Relaxed surfaces of ScCoC2 (P4/nmm)

Miller indices refer to the conventional cell with roughly a = 3.3 Å, c = 7.2 Å. A slab's termination, or an adsorbate's site, needn't be the most stable one. Unless it was free, the lattice is the bulk crystal's, which may come from another functional.

A (110) slab with C4Sc2 beyond the crystal's formula (C20Co8Sc10), relaxed in r2SCAN:
38
Lattice="4.7219 0 0 0 7.1728 0 0 0 24.3438" pbc="T T F"
C 0 2.504 7.379
C 2.361 4.669 7.379
Sc 2.361 2.438 7.553
Sc 0 4.735 7.553
C 0 1.208 7.728
C 2.361 5.965 7.728
Co 1.18 0 8.589
Co 3.541 0 8.589
C 2.361 1.086 9.777
C 2.361 2.504 9.808
C 0 4.668 9.808
C 0 6.087 9.777
Sc 0 2.476 9.873
Sc 2.361 4.697 9.873
Co 1.18 0 10.986
Co 3.541 0 10.986
C 0 1.076 12.172
C 0 2.496 12.172
Sc 2.361 2.48 12.172
Sc 0 4.693 12.172
C 2.361 4.677 12.172
C 2.361 6.097 12.172
Co 1.18 0 13.358
Co 3.541 0 13.358
Sc 0 2.476 14.471
C 2.361 2.504 14.536
C 0 4.668 14.536
Sc 2.361 4.697 14.471
C 2.361 1.086 14.567
C 0 6.087 14.567
Co 1.18 0 15.755
Co 3.541 0 15.755
C 0 1.208 16.616
C 2.361 5.965 16.616
Sc 2.361 2.438 16.791
Sc 0 4.735 16.791
C 0 2.504 16.965
C 2.361 4.669 16.965

A (110) slab with C6Sc4 beyond the crystal's formula (C38Co16Sc20), relaxed in r2SCAN:
74
Lattice="4.7219 0 0 0 14.3456 0 0 0 24.3438" pbc="T T F"
C 0 2.507 7.395
C 2.361 4.696 7.404
C 2.361 11.737 7.351
Sc 2.361 2.441 7.57
Sc 0 4.74 7.582
Sc 2.361 9.486 7.625
Sc 0 12.157 7.594
C 0 1.208 7.744
C 2.361 13.05 7.707
C 2.361 5.975 7.795
C 0 8.443 7.803
Co 1.158 7.249 8.568
Co 3.564 7.249 8.568
Co 1.198 14.324 8.567
Co 3.524 14.324 8.567
C 2.361 1.101 9.787
C 2.361 2.515 9.819
C 0 4.66 9.811
C 0 6.074 9.776
C 2.361 8.257 9.82
C 2.361 9.676 9.839
C 0 11.836 9.801
C 0 13.265 9.793
Sc 0 2.461 9.875
Sc 2.361 4.715 9.883
Sc 0 9.631 9.899
Sc 2.361 11.867 9.87
Co 1.181 0.006 10.98
Co 3.541 0.006 10.98
Co 1.181 7.155 10.983
Co 3.541 7.155 10.983
C 0 1.073 12.174
C 0 2.493 12.175
Sc 2.361 2.473 12.18
Sc 0 4.685 12.171
C 2.361 4.671 12.183
C 2.361 6.089 12.187
C 0 8.257 12.157
C 0 9.675 12.161
Sc 2.361 9.661 12.173
Sc 0 11.873 12.163
C 2.361 11.853 12.169
C 2.361 13.273 12.17
Co 1.18 7.19 13.361
Co 3.541 7.19 13.361
Co 1.18 14.339 13.364
Co 3.542 14.339 13.364
Sc 2.361 4.715 14.444
Sc 0 2.479 14.474
C 2.361 2.509 14.543
C 0 4.669 14.505
C 0 6.089 14.524
Sc 0 9.631 14.461
C 2.361 9.686 14.533
C 0 11.831 14.525
Sc 2.361 11.885 14.469
C 2.361 1.08 14.551
C 2.361 8.271 14.568
C 0 13.245 14.557
Co 1.163 0.021 15.777
Co 3.559 0.021 15.777
Co 1.203 7.097 15.775
Co 3.519 7.097 15.775
C 2.361 5.903 16.541
C 0 8.371 16.549
C 0 1.295 16.637
C 2.361 13.137 16.6
Sc 2.361 2.188 16.75
Sc 0 4.86 16.719
Sc 2.361 9.606 16.762
Sc 0 11.905 16.774
C 0 9.65 16.94
C 2.361 11.839 16.949
C 0 2.609 16.993

A (110) slab with C12Sc6 beyond the crystal's formula (C40Co14Sc20), relaxed in r2SCAN:
74
Lattice="4.7219 0 0 0 14.3456 0 0 0 24.3438" pbc="T T F"
C 0.047 2.539 7.316
C 2.314 11.807 7.316
C 2.391 4.666 7.392
C 4.692 9.68 7.392
Sc 2.446 2.475 7.561
Sc 0.029 4.805 7.566
Sc 2.332 9.541 7.566
Sc 4.637 11.871 7.561
C 0.379 1.343 7.712
C 2.364 5.967 7.739
C 4.719 8.379 7.739
C 1.982 13.003 7.712
Co 1.18 0 8.597
Co 1.18 7.173 8.593
Co 3.541 7.173 8.596
C 2.465 2.482 9.801
C 0.045 4.653 9.81
C 0.012 6.076 9.798
C 2.349 8.269 9.798
C 2.316 9.693 9.81
C 4.618 11.864 9.801
C 2.283 1.103 9.865
Sc 0.08 2.458 9.871
Sc 2.415 4.716 9.877
Sc 4.667 9.63 9.877
Sc 2.281 11.888 9.871
C 0.077 13.242 9.865
Co 3.541 0 10.906
Co 1.18 0 10.995
Co 1.18 7.173 10.988
Co 3.541 7.173 10.991
C 4.717 1.043 12.172
C 0.053 2.464 12.172
Sc 2.421 2.471 12.172
Sc 0.047 4.674 12.172
C 2.405 4.66 12.172
C 2.367 6.079 12.172
C 4.715 8.267 12.172
Sc 2.314 9.672 12.172
C 4.678 9.685 12.172
C 2.308 11.882 12.172
Sc 4.662 11.874 12.172
C 2.366 13.302 12.172
Co 1.18 0 13.349
Co 3.541 0 13.437
Co 1.18 7.173 13.355
Co 3.541 7.173 13.352
C 2.283 1.103 14.479
Sc 0.08 2.458 14.473
C 2.465 2.482 14.543
C 0.045 4.653 14.534
Sc 2.415 4.716 14.467
C 0.012 6.076 14.546
C 2.349 8.269 14.546
Sc 4.667 9.63 14.467
C 2.316 9.693 14.534
Sc 2.281 11.888 14.473
C 4.618 11.864 14.543
C 0.077 13.242 14.479
Co 1.18 0 15.746
Co 3.541 7.173 15.748
Co 1.18 7.173 15.751
C 0.379 1.343 16.632
C 2.364 5.967 16.605
C 4.719 8.379 16.605
C 1.982 13.003 16.632
Sc 2.446 2.475 16.783
Sc 0.029 4.805 16.778
Sc 2.332 9.541 16.778
Sc 4.637 11.871 16.783
C 0.047 2.539 17.028
C 2.391 4.666 16.952
C 4.692 9.68 16.952
C 2.314 11.807 17.028
